Relaxed structures: Pmc21 ScAlN2(010) [wurtzite (10-10)] on P-421m AgYTe2(001)

6 cells of ScAlN2(010) on 2 of AgYTe2(001), with [001] along [110]; the film is strained by +2.1% and +1.1% in the plane and −1.6% along its normal. The learned potential PET-MAD placed the film on the substrate, for up to three pairs of terminations. DFT then relaxed up to 6 Å on each side of the interface, with the rest of the substrate held and the rest of the film rigid, and the same atoms of each slab alone.

The interface (20 Ag, 48 Al, 96 N, 48 Sc, 40 Te and 20 Y atoms), relaxed in r2SCAN+rVV10:
272
Lattice="7.1244 7.1244 0 -7.1244 7.1244 0 0 0 60.48" pbc="T T F"
Te -2.014 5.587 7.934
Te 5.11 5.587 7.934
Te -5.106 8.677 7.935
Te 2.019 8.677 7.935
Y -0.002 3.567 8.794
Y -0.002 10.691 8.794
Ag 0.001 0.004 9.295
Ag -3.565 3.57 9.288
Ag 3.559 3.57 9.288
Ag 0.001 7.128 9.295
Y -3.561 7.126 10.099
Y 3.564 7.126 10.099
Te -1.515 2.054 10.763
Te 1.514 5.077 10.765
Te -1.515 9.178 10.763
Te 1.514 12.202 10.765
Te -2.12 5.682 12.631
Te 5.004 5.682 12.631
Te -5.004 8.566 12.631
Te 2.12 8.566 12.631
Y 0 3.562 13.017
Y 0 10.687 13.017
Ag 0 0 13.954
Ag -3.562 3.562 13.954
Ag 3.562 3.562 13.954
Ag 0 7.124 13.954
Y -3.562 7.124 14.892
Y 3.562 7.124 14.892
Te -1.442 2.12 15.278
Te 1.442 5.004 15.278
Te -1.442 9.245 15.278
Te 1.442 12.129 15.278
Te -2.12 5.682 17.264
Te 5.004 5.682 17.264
Te -5.004 8.566 17.264
Te 2.12 8.566 17.264
Y 0 3.562 17.651
Y 0 10.687 17.651
Ag 0 0 18.588
Ag -3.562 3.562 18.588
Ag 3.562 3.562 18.588
Ag 0 7.124 18.588
Y -3.562 7.124 19.526
Y 3.562 7.124 19.526
Te -1.442 2.12 19.912
Te 1.442 5.004 19.912
Te -1.442 9.245 19.912
Te 1.442 12.129 19.912
Te -2.12 5.682 21.898
Te 5.004 5.682 21.898
Te -5.004 8.566 21.898
Te 2.12 8.566 21.898
Y 0 3.562 22.285
Y 0 10.687 22.285
Ag 0 0 23.222
Ag -3.562 3.562 23.222
Ag 3.562 3.562 23.222
Ag 0 7.124 23.222
Y -3.562 7.124 24.159
Y 3.562 7.124 24.159
Te -1.449 2.113 24.512
Te 1.45 5.012 24.512
Te -1.463 9.224 24.487
Te 1.461 12.148 24.495
Te -2.119 5.73 26.624
Te 4.975 5.725 26.583
Te 2.163 8.536 26.583
Te -4.956 8.564 26.626
Y -0.009 10.677 26.714
Y 0.002 3.562 26.769
Ag -3.57 3.574 27.673
Ag 3.55 3.638 27.74
Ag -7.11 7.11 27.677
Ag 0.076 7.114 27.744
Te -1.47 9.218 28.91
Te 1.432 12.113 28.899
Te -1.485 2.074 28.976
Te 1.411 4.972 29.064
Y -3.583 7.1 29.185
Y 3.53 7.087 29.606
N 4.513 5.903 31.373
N -3.708 6.975 31.399
N 2.345 8.071 31.373
Sc -0.262 0.987 31.453
Sc -2.572 3.297 31.453
Sc 2.996 4.196 31.485
Sc 0.639 6.556 31.486
N 1.231 2.381 31.645
N -1.178 4.789 31.645
Sc -1.338 9.344 31.686
Sc 1.723 12.406 31.664
N 0.112 10.795 31.798
Al -2.168 6.228 32.395
Al -4.455 8.515 32.395
Al 1.568 9.641 32.378
Al -1.042 12.251 32.378
Al 0.269 3.828 32.468
Al 3.828 7.386 32.454
N -0.792 7.562 32.532
N 5.196 8.754 32.51
N -3.12 9.891 32.532
N 2.905 10.981 32.526
N 0.298 13.588 32.525
N 1.607 5.166 32.593
N -0.18 3.379 34.232
N -2.581 5.78 34.182
N 3.396 6.954 34.205
N -4.903 8.102 34.182
N 1.054 9.26 34.166
N -1.423 11.737 34.166
Al -1.503 2.056 34.301
Al -3.866 4.406 34.294
Al 2.062 5.62 34.335
Al -6.277 6.816 34.294
Al -0.298 7.963 34.306
Al -2.72 10.385 34.306
N 1.713 12.396 35.147
Sc 1.405 2.567 35.229
N 2.915 4.107 35.206
Sc -0.992 4.963 35.229
N 0.548 6.474 35.206
Sc -3.329 7.354 35.238
N 6.498 7.691 35.205
N -1.789 8.894 35.182
N 4.133 10.057 35.205
Sc 0.186 10.869 35.161
Sc 4.976 6.17 35.254
Sc 2.611 8.534 35.254
Sc -0.38 0.804 37.292
N 1.151 2.338 37.328
Sc -2.754 3.179 37.292
Sc 3.183 4.366 37.292
N -1.223 4.712 37.328
Sc -5.129 5.554 37.292
N 4.714 5.9 37.328
Sc 0.808 6.741 37.292
N -3.598 7.087 37.328
N 2.339 8.275 37.328
Sc -1.567 9.116 37.292
N -0.036 10.649 37.328
Al 0.269 3.825 38.229
Al -2.105 6.199 38.229
Al 3.832 7.387 38.229
Al -4.48 8.574 38.229
Al 1.457 9.761 38.229
Al -0.918 12.136 38.229
N 1.599 5.157 38.347
N -0.776 7.531 38.347
N 5.161 8.719 38.347
N -3.151 9.906 38.347
N 2.786 11.094 38.347
N 0.411 13.468 38.347
N -0.183 3.377 39.989
N -2.557 5.752 39.989
N 3.38 6.939 39.989
N -4.932 8.127 39.989
N 1.005 9.314 39.989
N -1.37 11.689 39.989
Al -1.512 2.044 40.108
Al -3.886 4.418 40.108
Al 2.051 5.606 40.108
Al -6.261 6.793 40.108
Al -0.324 7.981 40.108
Al -2.699 10.355 40.108
Sc 1.399 2.584 41.045
N 2.934 4.121 41.01
Sc -0.975 4.959 41.045
Sc 4.962 6.146 41.045
N 0.56 6.496 41.01
Sc -3.35 7.334 41.045
N 6.497 7.684 41.01
Sc 2.587 8.521 41.045
N -1.815 8.871 41.01
N 4.122 10.058 41.01
Sc 0.212 10.896 41.045
N 1.747 12.433 41.01
Sc -0.38 0.804 43.116
Sc -2.754 3.179 43.116
Sc 3.183 4.366 43.116
Sc -5.129 5.554 43.116
Sc 0.808 6.741 43.116
Sc -1.567 9.116 43.116
N 1.151 2.338 43.152
N -1.223 4.712 43.152
N 4.714 5.9 43.152
N -3.598 7.087 43.152
N 2.339 8.275 43.152
N -0.036 10.649 43.152
Al 0.269 3.825 44.053
Al -2.105 6.199 44.053
Al 3.832 7.387 44.053
Al -4.48 8.574 44.053
Al 1.457 9.761 44.053
Al -0.918 12.136 44.053
N 1.599 5.157 44.171
N -0.776 7.531 44.171
N 5.161 8.719 44.171
N -3.151 9.906 44.171
N 2.786 11.094 44.171
N 0.411 13.468 44.171
N -0.183 3.377 45.813
N -2.557 5.752 45.813
N 3.38 6.939 45.813
N -4.932 8.127 45.813
N 1.005 9.314 45.813
N -1.37 11.689 45.813
Al -1.512 2.044 45.932
Al -3.886 4.418 45.932
Al 2.051 5.606 45.932
Al -6.261 6.793 45.932
Al -0.324 7.981 45.932
Al -2.699 10.355 45.932
N 2.934 4.121 46.834
N 0.56 6.496 46.834
N 6.497 7.684 46.834
N -1.815 8.871 46.834
N 4.122 10.058 46.834
N 1.747 12.433 46.834
Sc 1.399 2.584 46.869
Sc -0.975 4.959 46.869
Sc 4.962 6.146 46.869
Sc -3.35 7.334 46.869
Sc 2.587 8.521 46.869
Sc 0.212 10.896 46.869
Sc -0.382 0.806 48.934
Sc -2.756 3.181 48.934
Sc 3.181 4.368 48.934
Sc -5.131 5.555 48.934
Sc 0.806 6.743 48.934
Sc -1.569 9.117 48.934
N 1.15 2.334 48.973
N -1.225 4.709 48.973
N 4.712 5.896 48.973
N -3.6 7.084 48.973
N 2.337 8.271 48.973
N -0.038 10.646 48.973
Al 0.272 3.83 49.842
Al -2.103 6.205 49.842
Al 3.834 7.392 49.842
Al -4.478 8.579 49.842
Al 1.459 9.767 49.842
Al -0.916 12.142 49.842
N 1.595 5.155 49.96
N -0.78 7.53 49.96
N 5.157 8.717 49.96
N -3.155 9.905 49.96
N 2.782 11.092 49.96
N 0.407 13.467 49.96
N -0.188 3.371 51.623
N -2.563 5.746 51.623
N 3.374 6.933 51.623
N -4.938 8.12 51.623
N 0.999 9.308 51.623
N -1.376 11.683 51.623
Al -1.546 2.012 51.765
Al -3.921 4.387 51.765
Al 2.016 5.574 51.765
Al -6.296 6.762 51.765
Al -0.359 7.949 51.765
Al -2.734 10.324 51.765
Sc 1.438 2.622 52.572
N 2.869 4.052 52.562
Sc -0.937 4.996 52.572
Sc 5 6.184 52.572
N 0.494 6.426 52.562
Sc -3.312 7.371 52.572
N 6.431 7.614 52.562
Sc 2.625 8.559 52.572
N -1.881 8.801 52.562
N 4.056 9.989 52.562
Sc 0.251 10.933 52.572
N 1.682 12.363 52.562

The strained slab of Pmc21 ScAlN2(010) [wurtzite (10-10)] alone (48 Al, 96 N and 48 Sc atoms), relaxed in r2SCAN+rVV10:
192
Lattice="7.1244 7.1244 0 -7.1244 7.1244 0 0 0 34.56" pbc="T T F"
Sc -0.343 0.843 6.754
N 1.09 2.276 6.801
Sc -2.725 3.21 6.755
Sc 3.212 4.397 6.755
N -1.292 4.643 6.801
Sc -5.097 5.588 6.755
N 4.645 5.83 6.801
Sc 0.845 6.78 6.754
N -3.664 7.021 6.801
N 2.277 8.213 6.801
Sc -1.533 9.152 6.755
N -0.101 10.585 6.801
Al 0.24 3.803 7.594
Al -2.134 6.175 7.593
Al 3.805 7.362 7.594
Al -4.507 8.551 7.595
Al 1.429 9.74 7.596
Al -0.948 12.114 7.594
N 1.603 5.167 7.724
N -0.769 7.539 7.722
N 5.169 8.725 7.724
N -3.144 9.913 7.725
N 2.791 11.103 7.726
N 0.416 13.478 7.723
N -0.173 3.388 9.401
N -2.547 5.763 9.4
N 3.39 6.95 9.4
N -4.923 8.137 9.401
N 1.014 9.324 9.401
N -1.36 11.7 9.401
Al -1.498 2.061 9.51
Al -3.873 4.437 9.511
Al 2.063 5.624 9.51
Al -6.249 6.811 9.51
Al -0.312 7.998 9.51
Al -2.686 10.373 9.511
Sc 1.407 2.592 10.429
N 2.936 4.121 10.389
Sc -0.968 4.967 10.429
Sc 4.969 6.155 10.429
N 0.56 6.496 10.389
Sc -3.343 7.342 10.429
N 6.498 7.683 10.389
Sc 2.594 8.53 10.429
N -1.814 8.87 10.389
N 4.123 10.058 10.389
Sc 0.219 10.904 10.429
N 1.748 12.433 10.389
Sc -0.374 0.811 12.493
N 1.156 2.345 12.528
Sc -2.749 3.186 12.493
Sc 3.188 4.373 12.493
N -1.218 4.719 12.528
Sc -5.124 5.561 12.493
N 4.719 5.907 12.528
Sc 0.813 6.748 12.493
N -3.593 7.094 12.528
N 2.344 8.282 12.528
Sc -1.562 9.123 12.493
N -0.031 10.656 12.528
Al 0.274 3.831 13.429
Al -2.1 6.206 13.429
Al 3.837 7.394 13.429
Al -4.475 8.581 13.429
Al 1.462 9.768 13.429
Al -0.913 12.143 13.429
N 1.604 5.163 13.547
N -0.771 7.538 13.547
N 5.166 8.726 13.547
N -3.146 9.913 13.547
N 2.791 11.101 13.547
N 0.416 13.475 13.547
N -0.178 3.384 15.19
N -2.552 5.759 15.19
N 3.385 6.946 15.19
N -4.927 8.134 15.19
N 1.01 9.321 15.19
N -1.365 11.696 15.19
Al -1.507 2.051 15.309
Al -3.881 4.426 15.309
Al 2.056 5.613 15.309
Al -6.256 6.8 15.309
Al -0.319 7.988 15.309
Al -2.694 10.363 15.309
Sc 1.404 2.591 16.246
N 2.939 4.128 16.211
Sc -0.97 4.966 16.246
Sc 4.967 6.153 16.246
N 0.565 6.503 16.211
Sc -3.345 7.341 16.246
N 6.502 7.691 16.211
Sc 2.592 8.528 16.246
N -1.81 8.878 16.211
N 4.127 10.065 16.211
Sc 0.217 10.903 16.246
N 1.752 12.44 16.211
Sc -0.374 0.811 18.317
Sc -2.749 3.186 18.317
Sc 3.188 4.373 18.317
Sc -5.124 5.561 18.317
Sc 0.813 6.748 18.317
Sc -1.562 9.123 18.317
N 1.156 2.345 18.352
N -1.218 4.719 18.352
N 4.719 5.907 18.352
N -3.593 7.094 18.352
N 2.344 8.282 18.352
N -0.031 10.656 18.352
Al 0.274 3.831 19.253
Al -2.1 6.206 19.253
Al 3.837 7.394 19.253
Al -4.475 8.581 19.253
Al 1.462 9.768 19.253
Al -0.913 12.143 19.253
N 1.604 5.163 19.371
N -0.771 7.538 19.371
N 5.166 8.726 19.371
N -3.146 9.913 19.371
N 2.791 11.101 19.371
N 0.416 13.475 19.371
N -0.178 3.384 21.014
N -2.552 5.759 21.014
N 3.385 6.946 21.014
N -4.927 8.134 21.014
N 1.01 9.321 21.014
N -1.365 11.696 21.014
Al -1.507 2.051 21.133
Al -3.881 4.426 21.133
Al 2.056 5.613 21.133
Al -6.256 6.8 21.133
Al -0.319 7.988 21.133
Al -2.694 10.363 21.133
N 2.939 4.128 22.035
N 0.565 6.503 22.035
N 6.502 7.691 22.035
N -1.81 8.878 22.035
N 4.127 10.065 22.035
N 1.752 12.44 22.035
Sc 1.404 2.591 22.07
Sc -0.97 4.966 22.07
Sc 4.967 6.153 22.07
Sc -3.345 7.341 22.07
Sc 2.592 8.528 22.07
Sc 0.217 10.903 22.07
Sc -0.377 0.813 24.134
Sc -2.751 3.188 24.134
Sc 3.186 4.375 24.134
Sc -5.126 5.562 24.134
Sc 0.811 6.75 24.134
Sc -1.564 9.124 24.134
N 1.155 2.341 24.173
N -1.22 4.716 24.173
N 4.717 5.903 24.173
N -3.595 7.091 24.173
N 2.342 8.278 24.173
N -0.033 10.653 24.173
Al 0.277 3.837 25.042
Al -2.098 6.212 25.042
Al 3.839 7.399 25.042
Al -4.473 8.586 25.042
Al 1.464 9.774 25.042
Al -0.911 12.149 25.042
N 1.6 5.162 25.16
N -0.775 7.537 25.16
N 5.162 8.725 25.16
N -3.15 9.912 25.16
N 2.787 11.099 25.16
N 0.412 13.474 25.16
N -0.183 3.378 26.823
N -2.558 5.753 26.823
N 3.379 6.94 26.823
N -4.933 8.127 26.823
N 1.004 9.315 26.823
N -1.371 11.69 26.823
Al -1.541 2.019 26.965
Al -3.916 4.394 26.965
Al 2.021 5.581 26.965
Al -6.291 6.769 26.965
Al -0.354 7.956 26.965
Al -2.729 10.331 26.965
Sc 1.443 2.629 27.772
N 2.874 4.059 27.762
Sc -0.932 5.003 27.772
Sc 5.005 6.191 27.772
N 0.499 6.433 27.762
Sc -3.307 7.378 27.772
N 6.436 7.621 27.762
Sc 2.63 8.566 27.772
N -1.876 8.808 27.762
N 4.061 9.996 27.762
Sc 0.255 10.94 27.772
N 1.687 12.37 27.762
